Relaxed structures from a DFT study of an O vacancy near the interface of monoclinic HfO2(001) on amorphous SiO2

They can include metastable forms and reference structures, such as a clean host or a free molecule. Learned potentials proposed many of the starting structures, and made any amorphous part.

A periodic cell (Hf100O355Si78), relaxed in HSE06:
533
Lattice="11.5873 11.5557 0 -11.3424 11.5557 0 0 0 26.6217" pbc="T T T"
O -0.959 1.833 0.114
O 0.541 4.082 0.057
O 2.883 8.648 0.085
O -3.522 8.818 0.092
O 7.945 8.835 0.11
O -8.006 11.326 0.093
O 3.462 11.327 0.097
O -0.835 13.379 0.111
O 0.652 15.635 0.062
O 3.002 20.201 0.097
O 1.196 6.737 0.218
O 1.301 18.293 0.219
O -5.185 15.707 0.314
O 6.295 15.712 0.318
O -1.83 5.302 0.509
O 0.595 9.308 0.515
O -8.552 13.857 0.512
O 2.912 13.856 0.518
O -1.702 16.852 0.534
O 0.713 20.865 0.516
O -3.878 11.809 0.618
O 7.585 11.815 0.625
Hf -5.767 11.4 0.663
Hf 5.696 11.406 0.679
O -6.016 7.017 0.768
O 5.46 7.023 0.751
Hf 3.552 6.784 0.936
Hf -1.464 9.015 0.97
Hf 3.662 18.339 0.964
Hf -1.342 20.572 0.978
Hf 0.791 2.235 1.229
Hf 0.914 13.789 1.228
Hf -3.694 4.488 1.26
Hf -3.586 16.046 1.254
Hf -2.215 12.348 1.411
Hf 9.251 12.347 1.414
Hf -6.617 14.748 1.39
Hf 4.858 14.753 1.397
Hf 0.131 5.589 1.587
Hf -9.057 10.102 1.556
Hf 2.409 10.099 1.554
Hf 0.251 17.143 1.592
Hf -4.646 7.996 1.673
Hf 6.821 7.995 1.681
O 3.618 4.91 1.761
O -10.143 11.874 1.784
O 1.322 11.871 1.783
O -3.029 14.244 1.816
O 8.44 14.241 1.825
O 3.742 16.457 1.766
O -5.614 9.735 1.883
O 5.853 9.735 1.891
O -0.836 7.354 2.006
O -0.713 18.911 2.011
O -1.336 10.693 2.399
O 10.129 10.692 2.404
O -5.873 13.007 2.361
O 5.595 13.006 2.368
O 0.906 3.779 2.547
O -3.72 6.172 2.466
O 1.031 15.333 2.549
O -3.599 17.726 2.468
O -8.181 8.36 2.572
O 3.282 8.354 2.565
O -0.639 1.748 2.745
O -2.849 8.673 2.713
O 8.616 8.671 2.724
O -0.518 13.303 2.742
O 1.666 6.267 2.835
O -7.613 10.963 2.791
O 3.853 10.961 2.791
O -5.039 15.577 2.831
O 6.429 15.575 2.833
O 1.804 17.828 2.824
O -1.147 5.115 3.223
O -7.803 14.411 3.224
O 3.669 14.411 3.232
O -1.015 16.675 3.235
O 1.249 9.739 3.273
O -3.197 12.118 3.285
O 8.268 12.115 3.29
O 1.37 21.296 3.273
O -5.573 7.587 3.494
O 5.885 7.582 3.491
Hf 2.62 4.62 3.7
Hf -1.975 6.972 3.708
Hf 4.833 9.35 3.75
Hf -6.629 9.353 3.749
Hf -11.127 11.559 3.659
Hf 0.338 11.557 3.657
Hf -4.198 13.848 3.69
Hf 7.269 13.848 3.696
Hf 2.744 16.174 3.7
Hf -1.85 18.527 3.715
Hf -7.374 12.613 4.031
Hf 4.092 12.61 4.035
Hf 1.766 7.933 4.134
Hf -2.801 10.303 4.099
Hf 8.664 10.302 4.105
Hf 1.89 19.491 4.135
Hf -0.608 3.357 4.162
Hf -5.151 5.694 4.179
Hf -0.486 14.91 4.162
Hf -5.029 17.247 4.18
O -9.407 12.349 4.416
O 2.057 12.35 4.414
O -2.61 3.043 4.516
O 4.319 5.39 4.487
O -4.812 10.041 4.456
O 6.652 10.032 4.463
O -2.49 14.599 4.511
O 4.442 16.952 4.481
O -0.242 7.559 4.569
O -0.118 19.118 4.571
O -0.922 10.557 5.048
O -5.483 12.879 5.036
O 5.983 12.875 5.04
O 1.303 3.643 5.105
O -3.249 5.936 5.121
O 10.543 10.56 5.051
O 1.426 15.197 5.106
O -3.128 17.492 5.122
O -7.824 8.257 5.161
O 3.639 8.255 5.161
O -0.312 1.472 5.343
O -0.191 13.027 5.341
O 2.066 6.08 5.428
O -2.517 8.39 5.362
O -7.087 10.726 5.352
O 4.377 10.723 5.354
O -4.739 15.34 5.391
O 6.726 15.339 5.391
O 2.187 17.636 5.417
O -2.39 19.944 5.376
O 1.36 8.975 5.922
O -3.187 11.302 5.925
O 8.278 11.3 5.93
O -7.749 13.61 5.9
O 3.716 13.604 5.905
O 1.484 20.532 5.922
O -0.968 4.39 5.964
O -0.847 15.942 5.961
O -5.512 6.593 6.052
O 5.954 6.597 6.053
Hf 1.593 1.744 6.288
Hf -0.618 8.628 6.339
Hf -5.185 10.969 6.296
Hf 6.279 10.965 6.299
Hf 1.714 13.299 6.287
Hf -0.491 20.182 6.345
Hf -2.986 4.063 6.353
Hf 3.928 6.359 6.384
Hf -2.864 15.617 6.35
Hf 4.048 17.918 6.378
Hf -8.361 9.662 6.747
Hf 3.102 9.659 6.748
Hf -1.444 11.981 6.717
Hf 10.023 11.981 6.717
Hf -6.03 14.315 6.721
Hf 5.437 14.314 6.721
Hf 0.77 5.071 6.798
Hf -3.769 7.355 6.79
Hf 0.892 16.627 6.792
Hf -3.646 18.908 6.795
O 2.132 11.449 7.042
O -9.332 11.451 7.046
O -4.763 9.126 7.094
O 6.71 9.126 7.106
O -2.381 13.797 7.136
O 9.087 13.796 7.135
O 4.479 16.092 7.14
O 4.362 4.538 7.151
O -0.146 6.866 7.245
O -0.032 18.417 7.24
O -0.59 10.283 7.648
O -0.469 21.838 7.649
O 1.645 3.359 7.717
O -5.142 12.612 7.661
O 6.325 12.609 7.662
O 1.767 14.916 7.716
O -2.894 5.662 7.778
O -7.47 7.964 7.766
O 3.995 7.963 7.77
O -2.778 17.214 7.775
O -6.686 10.527 7.935
O 4.781 10.522 7.936
O 0.101 1.295 7.956
O -2.117 8.203 8.009
O 0.222 12.852 7.952
O -4.329 15.185 8
O 7.14 15.186 7.995
O 2.567 17.477 8.042
O -1.993 19.752 8.037
O 2.449 5.916 8.059
O 2.005 9.307 8.516
O -2.518 11.648 8.521
O 8.947 11.644 8.524
O -7.074 13.992 8.536
O 4.4 13.993 8.541
O 2.128 20.863 8.511
O -0.309 4.714 8.638
O -0.194 16.269 8.621
O -4.799 7.045 8.68
O 6.659 7.037 8.684
Hf -5.802 8.814 8.939
Hf 5.662 8.808 8.943
Hf -10.381 11.117 8.879
Hf 1.085 11.123 8.876
Hf -3.439 13.429 8.907
Hf 8.028 13.435 8.904
Hf 3.312 4.205 8.985
Hf 3.439 15.768 8.975
Hf -1.238 6.527 9.065
Hf -1.117 18.072 9.071
Hf -6.651 12.159 9.29
Hf 4.819 12.157 9.286
Hf 0.152 2.895 9.382
Hf -4.37 5.217 9.446
Hf -2.087 9.828 9.36
Hf 9.372 9.837 9.361
Hf 0.275 14.456 9.379
Hf -4.255 16.764 9.44
Hf 2.486 7.56 9.46
Hf 2.608 19.114 9.456
O 7.384 9.545 9.728
O -4.082 9.563 9.711
O -8.647 11.827 9.671
O 2.822 11.827 9.663
O -1.833 2.452 9.865
O 0.532 7.087 9.94
O -1.715 14.005 9.872
O -6.268 16.457 9.875
O 5.208 16.457 9.854
O 0.644 18.662 9.926
O -0.205 10.15 10.207
O -0.093 21.693 10.206
O 2.008 3.198 10.314
O -4.775 12.413 10.261
O 6.703 12.402 10.257
O 2.136 14.743 10.31
O -2.501 5.401 10.418
O -7.046 7.745 10.388
O 4.422 7.735 10.395
O -2.396 16.945 10.404
O -6.334 10.235 10.514
O 5.13 10.228 10.518
O -4.019 14.855 10.539
O 7.45 14.853 10.532
O 0.456 0.994 10.553
O 0.583 12.561 10.555
O 2.949 17.163 10.639
O 2.807 5.611 10.68
O -1.77 7.958 10.666
O -1.655 19.474 10.733
O 2.117 8.818 11.121
O -2.499 10.961 11.136
O 8.963 10.951 11.143
O -7.048 13.211 11.064
O 4.433 13.179 11.069
O 2.225 20.393 11.11
O -0.206 3.826 11.305
O -0.1 15.436 11.255
O -4.759 6.105 11.494
Hf -9.04 12.787 11.53
Hf 2.439 12.768 11.53
O -4.645 17.67 11.524
Hf -2.26 3.619 11.601
Hf 4.7 5.917 11.645
Hf -4.401 10.45 11.603
Hf 7.056 10.461 11.604
Hf -2.136 15.185 11.589
Hf 4.827 17.486 11.623
Hf 0.105 8.268 11.7
Hf 0.232 19.806 11.714
Hf -0.715 11.543 11.834
Hf 10.748 11.53 11.837
Hf -5.235 13.765 11.8
Hf 6.242 13.761 11.794
Hf -7.621 9.476 11.898
Hf 3.859 9.456 11.907
Hf 1.669 16.152 12.034
Hf 1.515 4.648 12.055
O -3.924 8.743 12.335
O 3.009 11.128 12.327
O -8.45 11.156 12.336
Hf -3.034 6.999 12.364
O 7.508 8.754 12.367
Hf -2.939 18.584 12.381
O -6.373 15.428 12.513
O 5.124 15.421 12.487
O 1.46 6.895 12.634
O 1.578 18.43 12.579
O -0.452 9.848 12.714
O -0.332 21.392 12.716
O -1.724 13.217 12.794
O 9.744 13.198 12.802
O 2.658 14.45 12.85
O 2.473 2.93 12.873
O -4.157 12.239 12.877
O 7.313 12.23 12.883
O -7.465 7.71 12.991
O 4.026 7.67 13.002
O -3.751 14.636 13.045
O 7.727 14.629 13.044
O -2.045 4.9 13.088
O -0.986 7.055 13.059
O -6.013 10.512 13.083
O 5.448 10.511 13.091
O -2.003 16.497 13.092
O -10.662 12.214 13.159
O 0.803 12.206 13.166
O -0.869 18.622 13.175
O 3.209 5.364 13.342
O 3.403 16.946 13.275
Si 4.113 14.675 13.544
Si 2.729 6.89 13.63
O -6.611 13.16 13.586
O 4.902 13.169 13.595
Si -3.112 13.27 13.642
Si 8.358 13.261 13.649
Si -7.394 14.673 13.554
Si 2.837 18.44 13.589
Si -0.61 5.483 13.703
O 0.586 16.334 13.655
Si -0.766 17.135 13.94
Si -6.328 11.617 14.225
Si 5.155 11.624 14.232
O -3.449 6.889 14.3
O 1.605 9.821 14.286
O 1.724 21.385 14.27
O -3.283 18.482 14.358
Si -10.642 11.285 14.472
Si 0.812 11.273 14.477
O 2.352 7.428 15.105
O -7.546 11.038 15.07
O -0.687 10.991 15.077
O 10.787 11.018 15.073
O 3.906 11.09 15.059
O -7.492 15.031 15.081
O 4.014 15.072 15.062
O 2.434 18.971 15.065
O -3.15 13.242 15.264
O 8.313 13.239 15.271
O -0.685 5.277 15.359
O -5.228 11.837 15.374
O 6.249 11.815 15.391
O -2.447 9.004 15.522
O -0.941 16.934 15.54
Si 1.739 20.36 15.537
Si 1.644 8.815 15.569
O 8.97 9.094 15.552
Si -3.173 7.55 15.721
O -9.826 11.972 15.714
O 1.614 11.964 15.729
Si -3.125 19.211 15.767
O 0.11 8.646 16.008
Si -1.107 9.729 16.014
O 0.194 20.196 15.952
Si -0.989 21.316 16.012
Si 7.007 12.95 16.239
Si -4.461 12.959 16.227
Si -8.564 11.131 16.301
Si 2.901 11.157 16.303
O 6.762 7.872 16.411
O -5.34 14.319 16.427
O 6.122 14.305 16.441
O -4.566 7.752 16.494
Si -6.742 15.145 16.492
Si 4.734 15.157 16.491
O 4.756 5.174 16.737
O -9.019 9.609 16.685
O 2.491 9.626 16.696
O -2.293 6.675 16.778
O 4.91 16.734 16.764
Si -1.014 5.704 16.89
O -2.341 18.425 16.977
Si -1.106 17.395 17.078
O 0.269 6.488 17.491
O -1.297 10.272 17.506
O 10.227 10.295 17.513
O 3.665 14.565 17.534
O -6.846 7.735 17.591
O -7.914 11.894 17.553
O 3.551 11.922 17.551
O -7.788 14.543 17.551
O 0.24 18.135 17.58
O 4.596 7.707 17.689
O -4.147 12.347 17.687
O 7.33 12.341 17.699
Si -5.327 8.304 17.779
Si 6.103 8.321 17.797
O -5.078 9.89 17.826
Si 4.245 6.14 17.938
O 6.335 9.906 17.886
Si 4.316 17.749 17.883
O 2.729 17.618 18.039
O -1.289 4.551 18.055
O 2.686 5.972 18.219
O -1.33 16.229 18.224
Si -8.249 13.25 18.381
Si 3.212 13.277 18.376
O 1.519 1.702 18.695
Si -4.424 11.086 18.697
Si 7.043 11.094 18.722
O 1.638 13.285 18.693
Si 1.322 17.929 18.749
Si 1.229 6.346 18.77
Si -1.41 10.588 19.069
Si 10.072 10.58 19.078
O 5.086 5.615 19.21
O -4.837 7.722 19.223
O 6.698 7.697 19.184
O 5.026 17.277 19.251
O -2.998 10.731 19.391
O 8.479 10.708 19.383
O -0.579 11.927 19.389
O 10.888 11.919 19.435
Si -0.733 4.341 19.596
O 1.289 7.717 19.599
O 1.448 19.256 19.641
O 0.649 5.177 19.717
O -7.361 13.274 19.709
O 4.106 13.296 19.701
Si -0.61 15.927 19.679
O 0.811 16.708 19.678
Si 0.407 1.453 19.848
O -5.532 11.363 19.837
Si 0.515 13.019 19.83
O -0.73 9.401 19.939
O 5.957 11.399 19.873
O -0.587 20.939 19.934
O -0.421 2.817 19.997
Si 6.2 6.421 20.041
O -0.323 14.378 19.984
Si -5.375 6.449 20.056
O -4.164 5.427 20.281
O -3.897 17.016 20.329
O 1.818 10.107 20.445
Si 0.715 8.91 20.491
O -9.629 10.105 20.461
Si 0.856 20.463 20.505
Si -6.506 12.324 20.683
Si 4.941 12.343 20.689
O -1.736 4.85 20.764
O -1.5 16.414 20.945
O -10.136 12.537 21.198
O 1.302 12.538 21.183
Si -3.164 5 21.472
O -6.027 6.83 21.494
O 5.479 6.8 21.452
O 3.797 11.535 21.54
O -5.47 13.248 21.498
O 5.945 13.263 21.537
Si -9.247 11.22 21.587
Si 2.195 11.222 21.571
O -7.642 11.528 21.559
Si -2.97 16.56 21.567
O 0.555 8.463 22.044
O -6.09 15.732 21.971
O 5.338 15.75 21.993
O -3.567 15.14 22.144
O 7.867 15.143 22.105
O 0.679 20.027 22.059
Si -5.067 14.538 22.361
Si 6.37 14.559 22.372
Si 5.054 5.682 22.543
O -3.17 6.181 22.611
Si 5.153 17.253 22.575
O -3.012 17.734 22.705
O -9.731 10.595 23.024
O 1.716 10.595 23.009
O 3.563 5.805 23.089
O 3.667 17.381 23.127
Si 0.75 9.319 23.401
Si 0.881 20.882 23.414
O -5.439 5.834 23.839
O -5.322 17.386 23.83
Si -4.041 6.604 23.932
O -0.685 9.801 23.941
O -5.271 14.01 23.888
O 6.197 14.048 23.909
Si -3.932 18.155 23.988
O -0.551 21.37 23.955
O -4.32 8.165 24.215
O 7.129 8.161 24.253
O -1.192 12.244 24.334
O 10.261 12.253 24.341
O -0.224 2.981 24.426
O 1.735 4.645 24.361
O -0.104 14.531 24.426
O 1.835 16.217 24.374
Si 3.24 5.162 24.549
O -3.175 10.408 24.49
O 8.293 10.401 24.495
O 1.338 8.403 24.595
O -7.804 12.986 24.588
O 3.67 12.991 24.595
Si 3.341 16.724 24.577
O 1.463 19.957 24.602
O -0.71 5.507 24.758
Si -1.648 10.755 24.797
Si 9.817 10.761 24.806
O -0.629 17.046 24.768
Si -6.519 13.977 24.893
Si 4.945 13.992 24.907
O -7.172 15.441 24.923
O 4.273 15.447 24.948
Si 0.355 4.349 25.068
Si 0.456 15.904 25.074
Si -0.364 1.609 25.216
O -3.274 6.026 25.236
Si -0.237 13.157 25.213
Si -4.178 9.397 25.275
Si 7.285 9.407 25.294
O -3.193 17.577 25.313
O 3.457 6.212 25.697
O -5.506 10.183 25.704
O 5.958 10.196 25.715
O -10.204 12.631 25.679
O 1.267 12.63 25.677
O 3.563 17.77 25.726
Si -1.758 6.212 25.758
Si -1.654 17.762 25.784
O -1.301 7.716 26.009
Si -8.568 12.652 25.981
Si 2.901 12.654 25.985
O -1.197 19.268 26.015
Si 1.384 8.217 26.193
Si 1.505 19.771 26.2
O -1.486 10.751 26.413
O 9.977 10.758 26.422
O -6.121 13.379 26.365
O 5.345 13.387 26.377
